Relaxed surfaces of Ni13Pd2 (P-1)

Miller indices refer to the conventional cell with roughly a = 6.1 Å, b = 6.1 Å, c = 6.1 Å, alpha = 116.7°, beta = 116.9°, gamma = 91.4°. A slab's termination, or an adsorbate's site, needn't be the most stable one. Unless it was free, the lattice is the bulk crystal's, which may come from another functional.

A (21-3) slab (65 Ni and 10 Pd atoms, net moment 49 μB), relaxed in RPBE:
75
Lattice="6.6229 0 0 -3.1063 13.6512 0 0 0 23.4231" pbc="T T F"
Pd 0.089 12.219 7.371
Ni 1.189 7.969 7.547
Ni -0.865 4.227 7.555
Ni 3.829 8.916 7.612
Ni 1.256 0.46 7.667
Ni 3.537 1.241 7.716
Ni 3.488 4.972 7.671
Ni 1.871 10.375 7.692
Ni 2.335 13.285 7.701
Ni 1.711 3.126 7.787
Ni -1.067 6.868 7.784
Ni -0.511 9.673 7.835
Ni 1.094 5.54 7.924
Pd -2.446 11.508 8.154
Ni 6.084 1.895 8.346
Pd 3.029 7.081 9.121
Ni 4.142 3.072 9.177
Ni 0.233 3.856 9.612
Ni 4.913 5.382 9.643
Ni 1.075 9.092 9.606
Ni -0.781 12.986 9.569
Ni 1.95 1.804 9.749
Ni -1.389 8.291 9.695
Ni 1.679 11.813 9.68
Ni -3.087 13.59 9.729
Ni 2.455 4.659 9.85
Ni 3.309 9.796 9.802
Ni 4.318 0.639 9.869
Pd 0.525 6.56 10.239
Ni -0.662 10.604 10.23
Pd 6.065 2.087 11.226
Ni -2.541 11.668 11.259
Ni 4.103 3.984 11.535
Ni 2.279 7.997 11.49
Ni 0.214 12.475 11.622
Ni 1.346 0.326 11.722
Ni 1.643 3.283 11.701
Ni 4.669 6.79 11.68
Ni -0.059 8.63 11.712
Ni 1.836 10.469 11.743
Ni -0.331 4.784 11.801
Ni 4.226 9.262 11.933
Ni 2.403 13.276 11.888
Pd 3.547 1.522 12.197
Ni 2.424 5.592 12.164
Ni 0.545 6.656 13.193
Pd -0.642 10.7 13.184
Ni 5.294 2.969 13.554
Ni 3.197 7.464 13.622
Ni -2.573 12.601 13.573
Ni 1.039 1.805 13.674
Ni 2.97 3.669 13.694
Ni 4.827 5.447 13.743
Ni 1.271 8.968 13.728
Ni -1.192 8.168 13.817
Ni 1.593 11.878 13.78
Ni -0.35 13.404 13.811
Ni 0.664 4.274 13.854
Ni 5.47 0.537 14.246
Pd 3.477 10.178 14.302
Ni 3.528 1.714 15.078
Pd 2.328 5.751 15.269
Ni -1.211 11.719 15.499
Ni 1.278 0.483 15.636
Ni 0.394 7.587 15.588
Ni 0.95 10.391 15.639
Ni 6.075 2.367 15.707
Ni 4.171 3.974 15.722
Ni 4.635 6.885 15.731
Ni 1.733 3.149 15.756
Ni 2.676 8.344 15.811
Ni 3.018 12.288 15.752
Ni -1.306 9.291 15.876
Ni 0.748 13.032 15.868
Pd -0.206 5.041 16.052

A (21-3) slab with H added as an adsorbate (1 H, 65 Ni and 10 Pd atoms, net moment 47.9 μB), relaxed in RPBE with the first 40 atoms held:
76
Lattice="6.6229 0 0 -3.1063 13.6512 0 0 0 23.4231" pbc="T T F"
Pd 0.089 12.219 6.121
Ni -0.865 4.227 6.305
Ni 1.189 7.969 6.297
Ni 1.256 0.46 6.417
Ni 3.488 4.972 6.421
Ni 3.829 8.916 6.362
Ni 1.871 10.375 6.442
Ni 3.537 1.241 6.466
Ni 1.711 3.126 6.537
Ni -1.067 6.868 6.534
Ni 2.335 13.285 6.451
Ni -0.511 9.673 6.585
Ni 1.094 5.54 6.674
Pd -2.446 11.508 6.904
Ni 6.084 1.895 7.096
Ni 4.142 3.072 7.927
Pd 3.029 7.081 7.871
Ni -0.781 12.986 8.319
Ni 0.233 3.856 8.362
Ni 4.913 5.382 8.393
Ni -1.389 8.291 8.445
Ni 1.075 9.092 8.356
Ni 1.679 11.813 8.43
Ni 1.95 1.804 8.499
Ni -3.087 13.59 8.479
Ni 4.318 0.639 8.619
Ni 2.455 4.659 8.6
Ni 3.309 9.796 8.552
Pd 0.525 6.56 8.989
Ni -0.662 10.604 8.98
Pd 6.065 2.087 9.976
Ni -2.541 11.668 10.009
Ni 2.279 7.997 10.24
Ni 4.103 3.984 10.285
Ni 4.669 6.79 10.43
Ni 0.214 12.475 10.372
Ni 1.346 0.326 10.472
Ni 1.643 3.283 10.451
Ni -0.059 8.63 10.462
Ni 1.836 10.469 10.493
Ni -0.332 4.784 10.55
Ni 2.402 13.275 10.633
Ni 4.231 9.267 10.685
Pd 3.547 1.523 10.948
Ni 2.427 5.592 10.914
Ni 0.547 6.653 11.937
Pd -0.641 10.707 11.962
Ni 5.297 2.974 12.3
Ni -2.579 12.597 12.319
Ni 1.044 1.801 12.431
Ni 2.971 3.671 12.443
Ni 3.198 7.461 12.37
Ni 4.827 5.446 12.495
Ni 1.271 8.964 12.476
Ni 1.597 11.888 12.528
Ni 0.667 4.273 12.603
Ni -1.192 8.161 12.561
Ni -0.359 13.402 12.556
Ni 5.471 0.546 12.977
Pd 3.472 10.177 13.044
Ni 3.523 1.714 13.815
Pd 2.325 5.75 14.019
Ni 0.393 7.577 14.333
Ni -1.212 11.717 14.285
Ni 1.29 0.493 14.422
Ni 0.952 10.394 14.376
Ni 6.068 2.369 14.452
Ni 1.73 3.145 14.504
Ni 4.166 3.973 14.474
Ni 4.632 6.883 14.48
Ni 3.021 12.308 14.528
Ni 2.674 8.343 14.557
Ni -1.3 9.284 14.613
Ni 0.764 13.043 14.601
Pd -0.208 5.037 14.8
H -2.122 12.691 15.336

A (21-3) slab with H added as an adsorbate (1 H, 65 Ni and 10 Pd atoms, net moment 47.9 μB), relaxed in RPBE with the first 40 atoms held:
76
Lattice="6.6229 0 0 -3.1063 13.6512 0 0 0 23.4231" pbc="T T F"
Pd 0.089 12.219 6.121
Ni -0.865 4.227 6.305
Ni 1.189 7.969 6.297
Ni 1.256 0.46 6.417
Ni 3.488 4.972 6.421
Ni 3.829 8.916 6.362
Ni 1.871 10.375 6.442
Ni 3.537 1.241 6.466
Ni 1.711 3.126 6.537
Ni -1.067 6.868 6.534
Ni 2.335 13.285 6.451
Ni -0.511 9.673 6.585
Ni 1.094 5.54 6.674
Pd -2.446 11.508 6.904
Ni 6.084 1.895 7.096
Ni 4.142 3.072 7.927
Pd 3.029 7.081 7.871
Ni -0.781 12.986 8.319
Ni 0.233 3.856 8.362
Ni 4.913 5.382 8.393
Ni -1.389 8.291 8.445
Ni 1.075 9.092 8.356
Ni 1.679 11.813 8.43
Ni 1.95 1.804 8.499
Ni -3.087 13.59 8.479
Ni 4.318 0.639 8.619
Ni 2.455 4.659 8.6
Ni 3.309 9.796 8.552
Pd 0.525 6.56 8.989
Ni -0.662 10.604 8.98
Pd 6.065 2.087 9.976
Ni -2.541 11.668 10.009
Ni 2.279 7.997 10.24
Ni 4.103 3.984 10.285
Ni 4.669 6.79 10.43
Ni 0.214 12.475 10.372
Ni 1.346 0.326 10.472
Ni 1.643 3.283 10.451
Ni -0.059 8.63 10.462
Ni 1.836 10.469 10.493
Ni -0.33 4.786 10.55
Ni 2.403 13.276 10.64
Ni 4.23 9.262 10.683
Pd 3.546 1.519 10.946
Ni 2.417 5.591 10.925
Pd -0.638 10.7 11.932
Ni 0.537 6.658 11.963
Ni 5.291 2.962 12.303
Ni -2.577 12.601 12.324
Ni 1.034 1.802 12.422
Ni 2.968 3.66 12.445
Ni 3.212 7.465 12.365
Ni 4.823 5.433 12.482
Ni 1.286 8.966 12.459
Ni 1.585 11.875 12.54
Ni 0.663 4.267 12.601
Ni -1.184 8.185 12.582
Ni -0.354 13.406 12.561
Ni 5.468 0.533 13.007
Pd 3.478 10.183 13.042
Ni 3.529 1.712 13.834
Pd 2.316 5.76 14.003
Ni -1.22 11.725 14.241
Ni 1.27 0.483 14.385
Ni 0.407 7.63 14.391
Ni 0.931 10.347 14.411
Ni 6.073 2.375 14.456
Ni 1.732 3.148 14.505
Ni 4.166 3.985 14.471
Ni 4.638 6.851 14.465
Ni 3.015 12.28 14.506
Ni 2.726 8.336 14.557
Ni 0.745 13.023 14.616
Ni -1.374 9.295 14.667
Pd -0.2 5.042 14.796
H 0.176 9.067 15.334

A (21-3) slab with O added as an adsorbate (65 Ni, 1 O and 10 Pd atoms, net moment 48.6 μB), relaxed in RPBE with the first 40 atoms held:
76
Lattice="6.6229 0 0 -3.1063 13.6512 0 0 0 23.4231" pbc="T T F"
Pd 0.089 12.219 6.121
Ni -0.865 4.227 6.305
Ni 1.189 7.969 6.297
Ni 1.256 0.46 6.417
Ni 3.488 4.972 6.421
Ni 3.829 8.916 6.362
Ni 1.871 10.375 6.442
Ni 3.537 1.241 6.466
Ni 1.711 3.126 6.537
Ni -1.067 6.868 6.534
Ni 2.335 13.285 6.451
Ni -0.511 9.673 6.585
Ni 1.094 5.54 6.674
Pd -2.446 11.508 6.904
Ni 6.084 1.895 7.096
Ni 4.142 3.072 7.927
Pd 3.029 7.081 7.871
Ni -0.781 12.986 8.319
Ni 0.233 3.856 8.362
Ni 4.913 5.382 8.393
Ni -1.389 8.291 8.445
Ni 1.075 9.092 8.356
Ni 1.679 11.813 8.43
Ni 1.95 1.804 8.499
Ni -3.087 13.59 8.479
Ni 4.318 0.639 8.619
Ni 2.455 4.659 8.6
Ni 3.309 9.796 8.552
Pd 0.525 6.56 8.989
Ni -0.662 10.604 8.98
Pd 6.065 2.087 9.976
Ni -2.541 11.668 10.009
Ni 2.279 7.997 10.24
Ni 4.103 3.984 10.285
Ni 4.669 6.79 10.43
Ni 0.214 12.475 10.372
Ni 1.346 0.326 10.472
Ni 1.643 3.283 10.451
Ni -0.059 8.63 10.462
Ni 1.836 10.469 10.493
Ni -0.329 4.788 10.554
Ni 2.407 13.28 10.647
Ni 4.232 9.26 10.672
Ni 2.423 5.592 10.91
Pd 3.544 1.52 10.952
Pd -0.638 10.7 11.939
Ni 0.558 6.663 11.95
Ni 5.288 2.966 12.3
Ni -2.569 12.62 12.343
Ni 1.031 1.805 12.42
Ni 2.965 3.674 12.443
Ni 3.184 7.467 12.365
Ni 4.823 5.444 12.489
Ni 1.251 8.989 12.505
Ni 1.602 11.868 12.502
Ni 0.655 4.275 12.614
Ni -1.198 8.156 12.56
Ni -0.322 13.391 12.58
Ni 5.45 0.537 13.004
Pd 3.481 10.173 13.011
Ni 3.52 1.726 13.826
Pd 2.324 5.753 14.021
Ni -1.262 11.709 14.219
Ni 0.394 7.591 14.346
Ni 1.287 0.485 14.38
Ni 6.078 2.381 14.448
Ni 1.733 3.155 14.511
Ni 4.172 3.986 14.471
Ni 4.638 6.874 14.479
Ni 2.696 8.336 14.549
Ni 0.979 10.363 14.533
Ni -1.31 9.285 14.61
Ni 3.022 12.287 14.577
Ni 0.655 13.098 14.732
Pd -0.201 5.041 14.821
O 1.585 11.765 15.611

A (21-3) slab with O added as an adsorbate (65 Ni, 1 O and 10 Pd atoms, net moment 48.3 μB), relaxed in RPBE with the first 40 atoms held:
76
Lattice="6.6229 0 0 -3.1063 13.6512 0 0 0 23.4231" pbc="T T F"
Pd 0.089 12.219 6.121
Ni -0.865 4.227 6.305
Ni 1.189 7.969 6.297
Ni 1.256 0.46 6.417
Ni 3.488 4.972 6.421
Ni 3.829 8.916 6.362
Ni 1.871 10.375 6.442
Ni 3.537 1.241 6.466
Ni 1.711 3.126 6.537
Ni -1.067 6.868 6.534
Ni 2.335 13.285 6.451
Ni -0.511 9.673 6.585
Ni 1.094 5.54 6.674
Pd -2.446 11.508 6.904
Ni 6.084 1.895 7.096
Ni 4.142 3.072 7.927
Pd 3.029 7.081 7.871
Ni -0.781 12.986 8.319
Ni 0.233 3.856 8.362
Ni 4.913 5.382 8.393
Ni -1.389 8.291 8.445
Ni 1.075 9.092 8.356
Ni 1.679 11.813 8.43
Ni 1.95 1.804 8.499
Ni -3.087 13.59 8.479
Ni 4.318 0.639 8.619
Ni 2.455 4.659 8.6
Ni 3.309 9.796 8.552
Pd 0.525 6.56 8.989
Ni -0.662 10.604 8.98
Pd 6.065 2.087 9.976
Ni -2.541 11.668 10.009
Ni 2.279 7.997 10.24
Ni 4.103 3.984 10.285
Ni 4.669 6.79 10.43
Ni 0.214 12.475 10.372
Ni 1.346 0.326 10.472
Ni 1.643 3.283 10.451
Ni -0.059 8.63 10.462
Ni 1.836 10.469 10.493
Ni -0.331 4.779 10.545
Ni 2.401 13.259 10.627
Ni 4.218 9.267 10.701
Pd 3.55 1.517 10.949
Ni 2.428 5.594 10.905
Ni 0.548 6.671 11.907
Pd -0.649 10.702 11.93
Ni 5.306 2.981 12.304
Ni -2.553 12.571 12.323
Ni 1.051 1.817 12.409
Ni 2.974 3.675 12.434
Ni 3.187 7.459 12.373
Ni 4.835 5.445 12.483
Ni 1.27 8.998 12.505
Ni 1.609 11.854 12.538
Ni 0.668 4.294 12.609
Ni -1.198 8.17 12.583
Ni -0.342 13.381 12.56
Ni 5.495 0.542 12.939
Pd 3.497 10.164 13.124
Ni 3.546 1.724 13.784
Pd 2.352 5.713 14.023
Ni 0.423 7.459 14.266
Ni -1.173 11.747 14.342
Ni 1.29 0.506 14.365
Ni 6.083 2.328 14.454
Ni 1.745 3.124 14.498
Ni 4.196 3.96 14.462
Ni 4.655 6.804 14.486
Ni 1.156 10.413 14.531
Ni 3.056 12.342 14.493
Ni 2.709 8.275 14.578
Ni 0.82 13.144 14.592
Pd -0.174 4.971 14.847
Ni -1.304 9.145 14.77
O -0.405 10.55 15.52

A (21-3) slab with O added as an adsorbate (65 Ni, 1 O and 10 Pd atoms, net moment 48.3 μB), relaxed in RPBE with the first 40 atoms held:
76
Lattice="6.6229 0 0 -3.1063 13.6512 0 0 0 23.4231" pbc="T T F"
Pd 0.089 12.219 6.121
Ni -0.865 4.227 6.305
Ni 1.189 7.969 6.297
Ni 1.256 0.46 6.417
Ni 3.488 4.972 6.421
Ni 3.829 8.916 6.362
Ni 1.871 10.375 6.442
Ni 3.537 1.241 6.466
Ni 1.711 3.126 6.537
Ni -1.067 6.868 6.534
Ni 2.335 13.285 6.451
Ni -0.511 9.673 6.585
Ni 1.094 5.54 6.674
Pd -2.446 11.508 6.904
Ni 6.084 1.895 7.096
Ni 4.142 3.072 7.927
Pd 3.029 7.081 7.871
Ni -0.781 12.986 8.319
Ni 0.233 3.856 8.362
Ni 4.913 5.382 8.393
Ni -1.389 8.291 8.445
Ni 1.075 9.092 8.356
Ni 1.679 11.813 8.43
Ni 1.95 1.804 8.499
Ni -3.087 13.59 8.479
Ni 4.318 0.639 8.619
Ni 2.455 4.659 8.6
Ni 3.309 9.796 8.552
Pd 0.525 6.56 8.989
Ni -0.662 10.604 8.98
Pd 6.065 2.087 9.976
Ni -2.541 11.668 10.009
Ni 2.279 7.997 10.24
Ni 4.103 3.984 10.285
Ni 4.669 6.79 10.43
Ni 0.214 12.475 10.372
Ni 1.346 0.326 10.472
Ni 1.643 3.283 10.451
Ni -0.059 8.63 10.462
Ni 1.836 10.469 10.493
Ni -0.342 4.782 10.543
Ni 2.402 13.275 10.633
Ni 4.231 9.263 10.683
Pd 3.547 1.521 10.95
Ni 2.437 5.596 10.923
Ni 0.53 6.657 11.913
Pd -0.635 10.698 11.939
Ni 5.293 2.974 12.311
Ni -2.57 12.6 12.319
Ni 1.028 1.797 12.42
Ni 2.975 3.659 12.439
Ni 3.193 7.484 12.389
Ni 4.832 5.471 12.519
Ni 1.269 8.969 12.478
Ni 1.595 11.875 12.525
Ni 0.664 4.271 12.585
Ni -1.195 8.178 12.583
Ni -0.347 13.4 12.559
Ni 5.46 0.533 12.981
Pd 3.483 10.183 13.03
Ni 3.533 1.712 13.833
Pd 2.316 5.723 13.965
Ni -1.215 11.712 14.249
Ni 0.418 7.525 14.268
Ni 1.29 0.481 14.387
Ni 0.932 10.403 14.373
Ni 6.064 2.34 14.463
Ni 1.723 3.132 14.493
Ni 4.167 3.975 14.476
Ni 3.02 12.305 14.495
Ni 4.615 6.825 14.611
Ni 0.741 13.031 14.619
Ni 2.607 8.424 14.661
Ni -1.308 9.291 14.749
Pd -0.195 5.002 14.798
O 4.118 8.24 15.692
